Relaxed structures from a DFT study of P on N's site in ScAl7N8 (Cm)

They can include metastable forms and reference structures, such as a clean host or a free molecule. Learned potentials proposed many of the starting structures, and made any amorphous part.

A periodic cell (Al28N31PSc4, charge +6), relaxed in r2SCAN:
64
Lattice="-5.0116 6.3218 5.4805 5.0116 6.3218 -5.4805 -5.0257 6.3218 -5.484" pbc="T T T"
Al 0.046 11.003 -8.196
N -0.625 9.436 -7.462
Al -2.489 9.444 -7.403
Al -2.42 12.587 -7.344
N -0.526 12.581 -7.302
Al -2.675 15.861 -7.216
Al -4.791 9.538 -5.66
N -2.768 6.333 -5.466
N -2.879 9.515 -5.528
Sc -0.208 9.474 -5.518
N -2.993 12.642 -5.539
Al -5.031 15.745 -5.445
N -3.109 15.78 -5.443
N 2.078 9.2 -5.295
P 1.65 7.618 -4.635
Al -2.436 11.114 -4.594
Al -2.495 14.195 -4.583
N -0.028 7.64 -4.536
N -5.049 8.031 -4.481
Al -3.04 7.954 -4.508
N -5.761 10.751 -4.51
N -0.562 11.158 -4.503
N -5.641 14.255 -4.524
N -5.584 17.288 -4.505
N 2.039 7.897 -2.955
Al 0.025 4.725 -2.777
N -3.108 11.012 -2.779
Al -5.008 14.197 -2.767
N 1.929 4.735 -2.749
Al -0.069 7.849 -2.654
N -2.945 7.883 -2.658
Al -5.004 11.031 -2.742
Al 0 11.056 -2.748
N -3.105 14.207 -2.747
N -3.079 4.65 -2.632
Al -4.81 7.767 -2.578
N -5.778 9.374 -2.103
Al -2.452 12.622 -2.145
Al -7.519 12.656 -1.953
N -0.522 3.133 -1.851
N -0.581 6.27 -1.921
N -5.607 12.59 -1.879
N -0.645 12.627 -1.938
Al -2.42 3.059 -1.803
Al -2.453 6.249 -1.824
Al -2.395 9.488 -1.823
N -0.485 9.465 -1.836
Sc -5.063 9.474 -0.077
Sc -0.047 6.232 0.033
Al -5.011 6.328 0.015
N -3.067 6.317 -0.021
N -2.973 9.491 -0.038
Al -5.785 12.564 -0.016
Sc 0.04 12.582 -0.046
Al -2.645 4.819 0.931
N -5.627 7.824 0.941
Al -2.492 7.891 0.902
N -5.682 11.059 0.987
Al -2.377 10.821 1.064
Al -7.548 10.949 1.051
Al -1.454 2.721 1.59
N -3.118 4.732 2.745
Al -5 7.886 2.691
N -3.109 7.884 2.707

A periodic cell (Al28N31PSc4, charge +5, atomic moments summing to 0.4 μB), relaxed in r2SCAN:
64
Lattice="-5.0116 6.3218 5.4805 5.0116 6.3218 -5.4805 -5.0257 6.3218 -5.484" pbc="T T T"
Al 0.033 10.997 -8.21
N -0.617 9.429 -7.464
Al -2.482 9.47 -7.455
Al -2.428 12.594 -7.354
N -0.528 12.585 -7.312
Al -2.675 15.852 -7.194
Al -4.788 9.545 -5.669
N -2.882 9.519 -5.56
N -2.78 6.332 -5.469
Sc -0.197 9.463 -5.522
N -2.986 12.632 -5.542
Al -5.035 15.742 -5.436
N -3.107 15.761 -5.418
N 2.071 9.255 -5.272
P 1.679 7.654 -4.574
Al -2.43 11.111 -4.588
N -0.008 7.635 -4.527
N -5.058 8.047 -4.485
Al -3.05 7.956 -4.529
N -5.756 10.766 -4.51
N -0.553 11.148 -4.515
N -5.627 14.243 -4.515
Al -2.495 14.165 -4.538
N -5.578 17.272 -4.505
Al -6.47 9.077 -3.886
N 1.998 7.945 -2.866
Al 0.038 4.731 -2.793
N 1.942 4.762 -2.822
N -3.105 10.983 -2.812
Al 0.003 11.055 -2.752
Al -4.99 14.184 -2.755
N -2.943 7.868 -2.678
Al -4.987 11.034 -2.742
N -3.087 14.157 -2.694
N -3.084 4.642 -2.631
Al -4.807 7.77 -2.588
Al -0.063 7.857 -2.638
N -5.77 9.379 -2.1
N -0.611 12.626 -1.97
N -0.518 3.137 -1.86
N -0.582 6.267 -1.921
Al -2.476 12.542 -1.942
N -5.617 12.584 -1.88
Al -7.531 12.657 -1.947
Al -2.42 3.047 -1.798
Al -2.454 6.242 -1.829
Al -2.408 9.48 -1.831
N -0.499 9.469 -1.83
Sc -5.059 9.467 -0.074
Sc -0.02 12.582 -0.053
Sc -0.036 6.231 0.032
Al -5.011 6.325 0.009
N -3.065 6.319 -0.025
N -2.981 9.444 -0.048
Al -5.77 12.561 -0.018
Al -2.653 4.826 0.93
N -5.628 7.817 0.935
Al -2.483 7.897 0.902
Al -2.421 10.95 0.89
Al -7.562 10.951 1.049
N -5.695 11.057 0.985
N -3.109 4.724 2.749
Al -4.999 7.876 2.684
N -3.104 7.886 2.699

A periodic cell (Al28N31PSc4), relaxed in r2SCAN:
64
Lattice="-5.0116 6.3218 5.4805 5.0116 6.3218 -5.4805 -5.0257 6.3218 -5.484" pbc="T T T"
Al -0.047 11.023 -8.259
N -0.648 9.491 -7.405
Al -2.508 9.455 -7.321
Al -2.494 12.645 -7.334
N -0.527 12.644 -7.335
N -2.921 6.323 -5.484
N 1.971 6.323 -5.476
Al -5.005 9.498 -5.478
N -3.052 9.486 -5.477
Sc 0.022 9.51 -5.509
N 2.085 9.499 -5.511
N -2.811 12.644 -5.468
Al -5.005 15.791 -5.478
N -3.051 15.804 -5.477
Al 0.024 6.323 -5.445
Al -0.096 12.645 -5.432
Sc -4.83 12.645 -5.098
Al 2.575 7.926 -4.588
N -0.582 7.846 -4.532
Al -2.473 7.894 -4.534
N -5.601 7.988 -4.545
Al -2.436 11.037 -4.53
N -0.585 11.128 -4.474
Al -2.437 14.252 -4.53
N -5.601 17.301 -4.545
N -5.637 10.928 -4.443
N -5.638 14.363 -4.444
Al 0.14 4.555 -2.826
N -3.166 4.697 -2.755
N 2.014 4.708 -2.772
Al -5.059 7.944 -2.778
N -3.165 7.95 -2.756
N 2.014 7.938 -2.772
Al 0.14 8.091 -2.825
Al -4.999 11.016 -2.696
N -3.096 11.052 -2.737
Al 0.04 11.122 -2.733
N -3.096 14.238 -2.737
Al -4.999 14.273 -2.696
Al -2.437 3.175 -1.853
N -5.661 9.477 -1.925
Al -2.437 9.472 -1.853
Al -2.524 12.645 -1.852
N -0.646 12.645 -1.94
N -0.521 3.087 -1.844
Al -2.879 6.324 -1.806
P -0.639 6.323 -1.786
Al -7.52 9.513 -1.841
N -0.521 9.56 -1.845
Al -7.441 12.645 -1.83
N -5.529 12.645 -1.829
Sc -4.99 9.457 -0.029
N -2.926 9.469 -0.03
Sc -10.008 12.644 -0.028
N -3.188 6.322 0.071
Al -2.479 4.752 0.93
Al -2.48 7.894 0.93
Al -2.437 11.041 0.892
Al -7.484 11.074 0.947
N -5.593 11.12 0.949
N -5.598 7.839 1.007
Al -4.972 7.846 2.748
N -3.072 4.771 2.758
N -3.072 7.876 2.759

A periodic cell (Al28N31PSc4, charge +2), relaxed in r2SCAN:
64
Lattice="-5.0116 6.3218 5.4805 5.0116 6.3218 -5.4805 -5.0257 6.3218 -5.484" pbc="T T T"
Al -0.083 10.969 -8.246
N -0.602 9.393 -7.435
Al -2.42 9.37 -7.276
Al -2.404 12.649 -7.306
N -0.456 12.637 -7.294
Sc -5.009 6.342 -5.477
Al 0.069 6.444 -5.456
N -3.043 9.493 -5.472
N 2.097 9.492 -5.472
Sc 0.036 9.582 -5.536
N -2.996 12.652 -5.514
Al -4.961 15.787 -5.465
N -2.922 6.332 -5.443
N 1.983 6.321 -5.442
Al -4.983 9.46 -5.411
N -2.985 15.831 -5.446
N -0.571 7.935 -4.551
Al -2.48 7.934 -4.515
Al 2.585 7.931 -4.55
N -5.601 7.997 -4.466
N -5.577 11.008 -4.506
Al -2.493 11.088 -4.538
N -0.613 11.192 -4.48
Al -2.486 14.2 -4.536
N -5.596 14.265 -4.547
N -5.587 17.277 -4.544
N -0.623 5.083 -4.102
Al 0.183 8.134 -2.854
Al -4.965 14.181 -2.765
N -3.219 4.635 -2.706
N 2.136 4.676 -2.709
N 2.03 7.928 -2.72
Al -5.04 7.984 -2.715
N -3.161 7.965 -2.729
N -3.074 11.047 -2.724
Al -4.961 11.065 -2.732
Al 0.023 11.09 -2.728
N -3.071 14.2 -2.733
Al 0.36 4.318 -2.595
P -0.787 6.115 -2.574
N -5.623 9.536 -1.87
N -0.628 12.604 -1.915
N -0.52 2.979 -1.763
Al -2.452 3.117 -1.822
Al -3 6.3 -1.85
Al -7.488 9.525 -1.821
Al -2.478 9.482 -1.812
N -0.529 9.494 -1.809
Al -7.446 12.62 -1.804
N -5.533 12.617 -1.783
Al -2.503 12.623 -1.84
Sc -0.054 6.295 -0.139
N -3.058 6.323 0.03
N -3.028 9.493 0.023
Al -5.015 6.355 0.074
Sc -5.108 9.613 0.079
Al -2.476 7.917 0.939
Al -2.42 11.038 0.909
Al -2.448 4.738 0.952
N -5.598 7.87 0.984
Al -7.612 11.096 1.019
N -3.072 4.751 2.761
Al -4.971 7.783 2.75
N -3.062 7.853 2.759

A periodic cell (Al28N31PSc4, charge +4), relaxed in r2SCAN:
64
Lattice="-5.0116 6.3218 5.4805 5.0116 6.3218 -5.4805 -5.0257 6.3218 -5.484" pbc="T T T"
Al -0.06 10.94 -8.199
N -0.598 9.386 -7.361
Al -2.436 9.39 -7.276
Al 2.524 9.45 -7.276
Al -2.348 12.64 -7.264
N -0.395 12.639 -7.284
Sc 4.995 6.317 -5.47
N -2.999 9.481 -5.453
N -3.025 12.641 -5.516
N -2.998 15.8 -5.454
N -2.954 6.319 -5.438
N 2.034 6.318 -5.444
Sc -0.072 9.428 -5.43
Al -4.955 9.504 -5.427
N 2.006 9.462 -5.442
Al -4.955 15.777 -5.424
Al 2.623 7.931 -4.558
Al -2.658 7.911 -4.486
N -5.562 8.023 -4.495
N -5.586 11.028 -4.523
Al -2.49 11.099 -4.532
N -0.588 11.134 -4.49
Al -2.49 14.183 -4.531
N -5.585 14.25 -4.524
N -5.563 17.258 -4.495
N -0.601 4.993 -4.248
N -0.599 7.644 -4.248
P -1.001 6.32 -3.168
Al -4.951 11.091 -2.753
Al -4.951 14.191 -2.753
Al 0.352 4.417 -2.709
N -3.192 4.627 -2.692
N 2.124 4.719 -2.694
N 2.125 7.918 -2.694
Al -5.071 8.016 -2.718
N -3.192 8.01 -2.693
Al 0.354 8.22 -2.71
N -3.061 11.066 -2.723
Al 0.04 11.117 -2.725
N -3.061 14.213 -2.722
Al -3.129 6.319 -1.883
N -5.609 9.572 -1.883
Al -2.478 12.64 -1.86
N -0.612 12.639 -1.922
N -0.526 3.141 -1.775
Al -2.486 9.508 -1.794
N -0.524 9.495 -1.773
Al -7.447 9.569 -1.797
Al -7.457 12.64 -1.802
N -5.534 12.641 -1.779
Sc -0.113 6.317 -0.159
Al -4.848 12.641 -0.057
N -3.002 6.319 -0.006
Sc -5.085 9.53 0.049
N -3.007 9.496 0.04
Al -4.978 6.318 0.097
Al -2.469 4.723 0.946
Al -2.467 7.913 0.947
Al -2.389 11.027 0.924
N -5.599 7.824 0.992
Al -7.668 11.048 0.995
N -3.068 4.759 2.764
Al -4.972 7.84 2.758
N -3.069 7.878 2.764

A periodic cell (Al28N31PSc4, charge -2), relaxed in r2SCAN:
64
Lattice="-5.0116 6.3218 5.4805 5.0116 6.3218 -5.4805 -5.0257 6.3218 -5.484" pbc="T T T"
Al -0.019 11.012 -8.193
N -0.619 9.482 -7.363
Al -2.471 9.455 -7.282
Al -2.483 12.625 -7.301
N -0.514 12.636 -7.305
N 2.178 9.486 -5.561
N -2.978 6.305 -5.468
N 1.991 6.308 -5.469
N -3.086 9.487 -5.462
N -2.92 12.656 -5.463
N -3.053 15.8 -5.462
Al 0.028 6.316 -5.445
Al -0.055 12.661 -5.44
Al -5.019 15.795 -5.42
Sc 0.078 9.53 -5.333
Sc -4.943 12.648 -5.207
N -0.67 7.774 -4.597
Al 2.572 7.938 -4.563
Al -2.507 7.88 -4.527
N -5.588 7.959 -4.55
N -5.635 10.913 -4.457
Al -2.49 11.062 -4.532
N -0.682 11.237 -4.522
Al -2.46 14.225 -4.536
N -5.605 17.297 -4.466
N -5.638 14.351 -4.4
Al 0.237 8.38 -2.982
Al 0.134 4.592 -2.797
Al -5.075 7.924 -2.769
Al 0.099 10.944 -2.838
N -3.13 4.702 -2.742
N 2.012 4.693 -2.736
N -3.182 7.95 -2.726
N 2.115 7.883 -2.728
Al -5.01 11.027 -2.709
N -3.116 11.041 -2.721
N -3.076 14.225 -2.736
Al -4.981 14.273 -2.658
N -0.612 12.587 -1.994
N -0.502 3.09 -1.867
Al -2.415 3.16 -1.869
P -0.557 6.481 -1.931
Al -7.52 9.511 -1.852
N -5.652 9.482 -1.933
Al -2.486 12.62 -1.862
Al -2.778 6.329 -1.798
Al -2.461 9.474 -1.8
N -5.512 12.643 -1.817
Al -7.423 12.671 -1.786
N -0.608 9.592 -1.683
Sc -0.014 12.594 -0.054
Al -0.002 3.152 0.001
Sc -5.017 9.461 -0.028
N -2.969 9.464 0.033
N -3.138 6.313 0.084
Al -2.439 11.034 0.937
Al -7.488 11.077 0.95
Al -2.49 4.697 0.974
N -5.61 7.839 0.997
Al -2.479 7.899 0.974
N -5.596 11.112 0.957
Al -4.969 7.821 2.742
N -2.986 4.827 2.812
N -3.067 7.886 2.79

A periodic cell (Al28N31PSc4, charge -1, atomic moments summing to 0.5 μB), relaxed in r2SCAN:
64
Lattice="-5.0116 6.3218 5.4805 5.0116 6.3218 -5.4805 -5.0257 6.3218 -5.484" pbc="T T T"
Al -0.028 11.015 -8.212
N -0.625 9.484 -7.363
Al -2.483 9.455 -7.294
Al -2.489 12.638 -7.315
N -0.523 12.64 -7.314
N 1.982 6.316 -5.468
Al -5.014 9.485 -5.476
N -3.069 9.487 -5.464
N 2.144 9.493 -5.53
N -2.871 12.651 -5.463
N -3.05 15.799 -5.465
Al 0.022 6.309 -5.446
Sc 0.059 9.511 -5.383
Al -0.068 12.654 -5.435
Al -5.011 15.794 -5.444
Sc -4.891 12.651 -5.164
N -0.647 7.785 -4.569
Al 2.579 7.934 -4.57
Al -2.5 7.881 -4.532
N -5.59 7.974 -4.538
N -5.63 10.924 -4.451
Al -2.465 11.053 -4.53
N -0.638 11.194 -4.489
Al -2.449 14.235 -4.528
N -5.605 17.294 -4.492
N -5.638 14.358 -4.416
Al 0.194 8.265 -2.933
Al 0.134 4.578 -2.8
Al -5.06 7.931 -2.765
Al 0.06 11.048 -2.776
N -3.142 4.701 -2.741
N 2.011 4.699 -2.747
N -3.17 7.948 -2.736
N 2.068 7.915 -2.746
Al -4.999 11.021 -2.704
N -3.103 11.047 -2.726
N -3.086 14.23 -2.731
Al -4.992 14.273 -2.669
N -0.627 12.619 -1.962
N -0.511 3.091 -1.85
Al -2.427 3.166 -1.853
P -0.575 6.428 -1.871
N -5.65 9.481 -1.926
Al -2.504 12.633 -1.851
Al -2.806 6.326 -1.798
Al -7.511 9.509 -1.837
Al -2.445 9.474 -1.825
N -0.561 9.582 -1.76
Al -7.44 12.649 -1.808
N -5.527 12.637 -1.824
Sc -5 9.456 -0.023
N -2.945 9.468 0.003
N -7.971 12.626 0.004
Sc 0.002 12.616 -0.029
N -3.155 6.319 0.078
Al -2.476 4.727 0.949
Al -2.439 11.036 0.924
N -5.603 7.837 1.007
Al -2.479 7.899 0.957
Al -7.487 11.073 0.954
N -5.594 11.108 0.96
N -3.037 4.786 2.781
Al -4.969 7.838 2.75
N -3.067 7.879 2.78

A periodic cell (Al28N31PSc4, charge +1, atomic moments summing to 0.7 μB), relaxed in r2SCAN:
64
Lattice="-5.0116 6.3218 5.4805 5.0116 6.3218 -5.4805 -5.0257 6.3218 -5.484" pbc="T T T"
Al -0.048 10.974 -8.266
N -0.638 9.44 -7.426
Al -2.487 9.431 -7.312
Al -2.412 12.641 -7.334
N -0.442 12.64 -7.322
N -2.915 6.319 -5.471
N 1.975 6.32 -5.469
Al -4.986 9.478 -5.468
N -3.037 9.479 -5.475
Sc 0.003 9.5 -5.518
N 2.072 9.493 -5.494
N -2.893 12.642 -5.504
Al -4.985 15.803 -5.47
N -3.036 15.804 -5.475
Al 0.037 6.321 -5.449
Sc -4.947 12.641 -5.42
Al -0.054 12.641 -5.399
Al 2.573 7.921 -4.585
N -0.57 7.835 -4.484
Al -2.48 7.895 -4.523
N -5.609 7.993 -4.537
N -5.601 10.979 -4.501
Al -2.466 11.055 -4.537
N -0.6 11.133 -4.482
Al -2.465 14.228 -4.536
N -5.601 14.303 -4.501
N -5.609 17.288 -4.538
Al 0.199 4.48 -2.803
N -3.18 4.665 -2.752
Al -5.059 7.985 -2.784
N -3.179 7.973 -2.753
Al 0.196 8.154 -2.802
N 2.043 4.711 -2.746
N 2.04 7.927 -2.745
Al -4.977 11.06 -2.734
N -3.08 11.056 -2.737
Al 0.038 11.125 -2.735
Al -4.978 14.222 -2.734
N -3.081 14.226 -2.736
P -0.796 6.32 -2.108
N -5.649 9.52 -1.944
N -0.632 12.641 -1.932
N -0.514 3.075 -1.825
Al -2.445 3.153 -1.841
Al -3.054 6.319 -1.822
Al -7.498 9.528 -1.831
Al -2.444 9.485 -1.842
N -0.514 9.563 -1.826
Al -7.439 12.641 -1.825
N -5.531 12.641 -1.816
Al -2.511 12.641 -1.848
Sc -5.009 9.462 -0.034
N -2.94 9.467 -0.014
Sc -10.006 12.642 -0.015
N -3.136 6.319 0.064
Al -2.469 4.74 0.936
Al -2.469 7.899 0.936
Al -2.44 11.04 0.894
N -5.611 7.827 0.999
Al -7.491 11.066 0.96
N -5.582 11.129 0.999
Al -4.973 7.836 2.746
N -3.068 4.765 2.754
N -3.069 7.872 2.754

A periodic cell (Al28N31PSc4, charge +3, atomic moments summing to 0.5 μB), relaxed in r2SCAN:
64
Lattice="-5.0116 6.3218 5.4805 5.0116 6.3218 -5.4805 -5.0257 6.3218 -5.484" pbc="T T T"
Al -0.058 10.961 -8.199
N -0.595 9.388 -7.371
Al -2.436 9.386 -7.289
Al 2.525 9.447 -7.291
Al -2.38 12.639 -7.288
N -0.444 12.64 -7.295
Sc 4.996 6.318 -5.474
N -2.997 9.467 -5.46
N 2.003 9.464 -5.458
N -3.029 12.639 -5.526
N -2.996 15.812 -5.46
N -2.953 6.317 -5.448
N 2.008 6.317 -5.45
Sc -0.072 9.415 -5.428
Al -4.962 9.479 -5.432
Al -4.961 15.797 -5.433
Al 2.599 7.93 -4.557
Al -2.611 7.894 -4.486
N -5.585 8.01 -4.493
N -5.586 11.019 -4.549
Al -2.494 11.094 -4.546
N -0.591 11.137 -4.506
Al -2.493 14.184 -4.547
N -5.586 14.258 -4.548
N -5.582 17.267 -4.493
N -0.617 4.997 -4.248
N -0.619 7.64 -4.248
P -0.846 6.316 -2.947
Al -4.96 11.088 -2.771
Al -4.96 14.19 -2.769
Al 0.314 4.404 -2.667
N -3.195 4.636 -2.709
N 2.106 4.694 -2.703
N 2.106 7.939 -2.702
Al -5.07 7.998 -2.72
N -3.195 7.998 -2.708
Al 0.314 8.23 -2.669
N -3.071 11.068 -2.737
Al 0.037 11.13 -2.738
N -3.071 14.211 -2.738
Al -3.016 6.317 -1.894
N -5.606 9.569 -1.889
Al -2.49 12.64 -1.862
N -0.622 12.639 -1.929
N -0.532 3.068 -1.778
Al -2.486 9.51 -1.811
Al -7.448 9.569 -1.81
N -0.531 9.565 -1.778
Al -7.457 12.64 -1.811
N -5.537 12.638 -1.789
Sc -0.11 6.317 -0.217
N -3.01 6.317 -0.012
N -3.007 9.493 0.023
Al -4.893 12.642 -0.029
Al -4.984 6.317 0.06
Sc -5.082 9.541 0.054
Al -2.466 4.721 0.931
Al -2.465 7.912 0.931
Al -2.41 11.027 0.924
N -5.601 7.82 0.975
Al -7.621 11.063 0.995
N -3.066 4.765 2.749
Al -4.975 7.826 2.744
N -3.066 7.87 2.749

A periodic cell (Al28N31PSc4, charge +6), relaxed in r2SCAN:
64
Lattice="-5.0116 6.3218 5.4805 5.0116 6.3218 -5.4805 -5.0257 6.3218 -5.484" pbc="T T T"
Al -0.01 10.95 -8.325
N -0.695 9.494 -7.459
Al -2.43 12.641 -7.403
N -0.339 12.641 -7.377
Al -2.55 9.479 -7.333
Al -2.55 15.801 -7.332
Sc 0.027 9.399 -5.555
N -3.046 9.449 -5.504
N 2.069 9.461 -5.54
N -2.509 12.641 -5.494
Al -0.546 12.641 -5.469
N -3.047 15.832 -5.503
Al 0.045 6.319 -5.447
N -5.638 11.256 -4.707
N -5.636 14.024 -4.706
Al -2.494 7.844 -4.558
Al 2.559 7.91 -4.589
N -5.618 8.077 -4.568
Al -2.265 10.829 -4.575
Al -2.265 14.452 -4.575
N -5.618 17.205 -4.567
N -0.603 7.776 -4.463
N -0.429 11.074 -4.52
Sc -4 12.638 -4.186
N -3.171 11.096 -2.878
N -3.171 14.185 -2.879
Al 0.104 4.569 -2.826
N -3.117 4.695 -2.763
N -3.118 7.943 -2.764
Al -5.021 8.01 -2.845
Al 0.103 8.069 -2.826
N 1.941 4.768 -2.741
N 1.941 7.871 -2.741
Al -5.177 10.998 -2.692
Al 0.073 11.099 -2.728
Al -5.174 14.284 -2.693
N -5.707 9.465 -1.977
N -0.632 12.641 -1.973
N -0.543 3.143 -1.863
Al -2.456 3.168 -1.872
Al -3.277 6.319 -1.898
Al -2.455 9.468 -1.871
N -0.543 9.494 -1.863
N -5.548 12.641 -1.866
Al -7.488 12.641 -1.826
Al -2.482 12.642 -1.825
P -0.999 6.318 -0.258
Al 0.041 3.207 -0.056
N -2.686 6.318 -0.086
Al 0.041 9.431 -0.055
N -2.942 9.498 -0.058
Sc -4.984 9.559 -0.073
N -7.996 12.64 -0.031
N -3.026 12.641 -0.018
Sc -0.029 12.641 -0.008
Al -2.617 4.655 0.938
Al -2.612 7.982 0.938
Al -7.505 11.115 0.922
Al -2.453 11.05 0.891
N -5.441 7.884 0.961
N -5.614 11.184 1.018
N -3.041 4.752 2.738
N -3.042 7.886 2.736
Al -4.938 7.86 2.752

A periodic cell (Al28N31PSc4, charge +5, atomic moments summing to 0.6 μB), relaxed in r2SCAN:
64
Lattice="-5.0116 6.3218 5.4805 5.0116 6.3218 -5.4805 -5.0257 6.3218 -5.484" pbc="T T T"
Al -0.007 10.963 -8.315
N -0.695 9.503 -7.448
Al -2.437 12.641 -7.396
N -0.328 12.641 -7.369
Al -2.555 9.482 -7.336
Al -2.555 15.799 -7.336
Al 0.036 6.319 -5.462
Sc 0.026 9.405 -5.542
N -3.05 9.453 -5.503
N 2.065 9.456 -5.54
N -2.49 12.641 -5.501
Al -0.551 12.641 -5.469
N -3.05 15.828 -5.503
Al -2.494 7.848 -4.565
Al 2.548 7.902 -4.589
N -5.626 8.051 -4.557
Al -2.28 10.848 -4.566
N -5.66 11.156 -4.648
N -5.66 14.126 -4.648
Al -2.28 14.433 -4.566
N -5.626 17.231 -4.557
N -0.606 7.775 -4.468
N -0.441 11.076 -4.517
Sc -4.078 12.641 -4.282
N -3.166 11.084 -2.869
N -3.166 14.198 -2.869
Al 0.071 4.617 -2.8
N -3.114 4.693 -2.77
N -3.114 7.944 -2.77
Al -5.019 7.997 -2.834
Al 0.071 8.021 -2.8
N 1.929 4.772 -2.742
N 1.929 7.865 -2.742
Al -5.148 10.982 -2.705
Al 0.07 11.094 -2.733
Al -5.148 14.299 -2.705
N -5.707 9.457 -1.967
N -0.643 12.641 -1.982
N -0.543 3.146 -1.857
Al -2.457 3.159 -1.874
Al -3.218 6.319 -1.892
Al -2.457 9.478 -1.874
N -0.543 9.492 -1.857
N -5.547 12.641 -1.88
Al -2.505 12.641 -1.858
Al -7.483 12.641 -1.841
P -0.891 6.318 -0.284
N -2.607 6.319 -0.097
N -2.946 9.504 -0.06
Sc -4.985 9.554 -0.062
Al 0.031 3.191 -0.039
Al 0.031 9.447 -0.038
N -7.996 12.641 -0.039
N -3.035 12.641 -0.031
Sc -0.033 12.641 -0.023
Al -2.569 4.654 0.934
Al -2.569 7.984 0.934
Al -7.505 11.111 0.915
Al -2.464 11.057 0.892
N -5.452 7.883 0.964
N -5.617 11.184 1.012
N -3.051 4.75 2.733
Al -4.941 7.865 2.748
N -3.051 7.888 2.733

A periodic cell (Al28N31PSc4), relaxed in r2SCAN:
64
Lattice="-5.0116 6.3218 5.4805 5.0116 6.3218 -5.4805 -5.0257 6.3218 -5.484" pbc="T T T"
Al 0.021 11.069 -8.225
N -0.622 9.482 -7.473
Al -2.484 9.5 -7.38
Al -2.442 12.663 -7.298
Al -2.524 15.797 -7.316
N -0.524 12.613 -7.218
Sc -4.825 18.63 -5.699
Al -4.853 9.658 -5.612
N -2.932 9.54 -5.507
Sc -0.117 9.503 -5.516
N 1.955 9.504 -5.5
Sc -5.019 12.664 -5.476
N -2.952 12.664 -5.471
N -3.05 15.812 -5.453
Al -5.002 15.763 -5.433
P -5.579 7.867 -4.569
Al 2.219 7.875 -4.56
N -0.589 7.821 -4.48
Al -2.519 7.894 -4.531
N -5.604 10.987 -4.518
Al -2.449 11.119 -4.524
N -0.586 11.166 -4.486
Al -2.455 14.22 -4.528
N -5.62 14.303 -4.488
N -5.629 17.248 -4.486
Al 0.048 4.804 -2.757
Al -4.985 11.021 -2.752
Al 0.032 11.062 -2.773
N -3.086 4.745 -2.722
N 1.951 4.784 -2.731
N -3.001 7.923 -2.66
Al -0.028 7.897 -2.702
N 1.867 7.893 -2.685
N -3.086 11.04 -2.733
Al -4.968 14.245 -2.749
N -3.069 14.25 -2.723
Al -4.879 7.894 -2.493
N -0.665 12.625 -2.004
N -0.527 3.221 -1.889
N -0.623 6.319 -1.918
N -5.645 9.494 -1.884
N -5.53 12.642 -1.884
Al -7.411 12.654 -1.879
Al -2.453 3.174 -1.815
Al -2.487 6.305 -1.812
Al -2.421 9.512 -1.799
N -0.518 9.512 -1.799
Al -2.538 12.644 -1.833
N -3.023 6.317 0.036
Sc -5.001 9.505 0.042
N -2.94 9.486 0.013
N -7.818 12.623 -0.031
Al -5.099 12.632 -0.01
N -3.177 12.595 -0.024
Al -4.968 6.318 0.077
Al -2.469 4.7 0.933
Al -2.47 7.917 0.949
Al -2.47 11.083 0.929
N -5.589 7.822 0.994
Al -7.448 11.059 0.971
N -5.601 11.158 1
N -3.069 4.752 2.758
Al -5.001 7.894 2.766
N -3.087 7.896 2.759

A periodic cell (Al28N31PSc4, charge +2), relaxed in r2SCAN:
64
Lattice="-5.0116 6.3218 5.4805 5.0116 6.3218 -5.4805 -5.0257 6.3218 -5.484" pbc="T T T"
Al 0.054 11.075 -8.245
Al -2.409 9.488 -7.484
N -0.583 9.483 -7.546
Al -2.483 12.648 -7.283
N -0.533 12.618 -7.253
Al -2.539 15.787 -7.26
Al -4.613 9.589 -5.915
N -2.796 9.521 -5.554
N 1.853 9.512 -5.56
N -3.002 6.379 -5.486
Sc -0.214 9.53 -5.54
N -3.048 12.61 -5.463
Al -4.988 15.829 -5.443
N -3.054 15.814 -5.43
N -0.498 7.808 -4.463
Al -2.42 7.882 -4.511
Al 2.056 7.936 -4.535
N -5.646 10.5 -4.46
Al -2.422 11.127 -4.501
Al -2.505 14.197 -4.548
N -5.587 14.287 -4.533
N -5.59 17.379 -4.528
N -0.562 11.184 -4.424
P -5.763 8.672 -4.35
Al 0.032 4.833 -2.81
Al -4.952 14.227 -2.774
N -3.072 4.758 -2.734
N 1.941 4.773 -2.749
N -2.987 7.909 -2.668
N 1.863 7.889 -2.653
N -3.083 11.044 -2.718
Al 0.044 11.08 -2.669
N -3.063 14.223 -2.733
Al -0.021 7.897 -2.63
Al -4.965 10.985 -2.633
Al -4.846 7.902 -2.43
N -0.526 3.206 -2.003
Al -2.481 3.169 -1.854
N -5.564 12.631 -1.886
N -0.603 12.659 -1.876
Al -2.465 6.285 -1.814
N -0.594 6.298 -1.847
N -5.636 9.478 -1.786
Al -2.408 9.507 -1.78
N -0.527 9.51 -1.786
Al -7.489 12.649 -1.841
Al -2.5 12.656 -1.839
N -2.978 6.288 0.043
N -2.946 9.49 0.025
Al -5.025 12.639 -0.032
N -3.07 12.639 -0.005
Sc -0.059 0.163 0.056
Sc -0.098 6.201 0.105
Al -4.957 6.298 0.068
Sc -5.027 9.507 0.14
Al -2.624 4.645 0.944
Al -2.445 7.914 0.933
Al -7.527 11.107 0.932
Al -2.45 11.078 0.925
N -5.63 7.764 0.968
N -5.656 11.232 0.961
Al -4.993 7.86 2.702
N -3.082 7.891 2.731
N -3.058 4.728 2.776
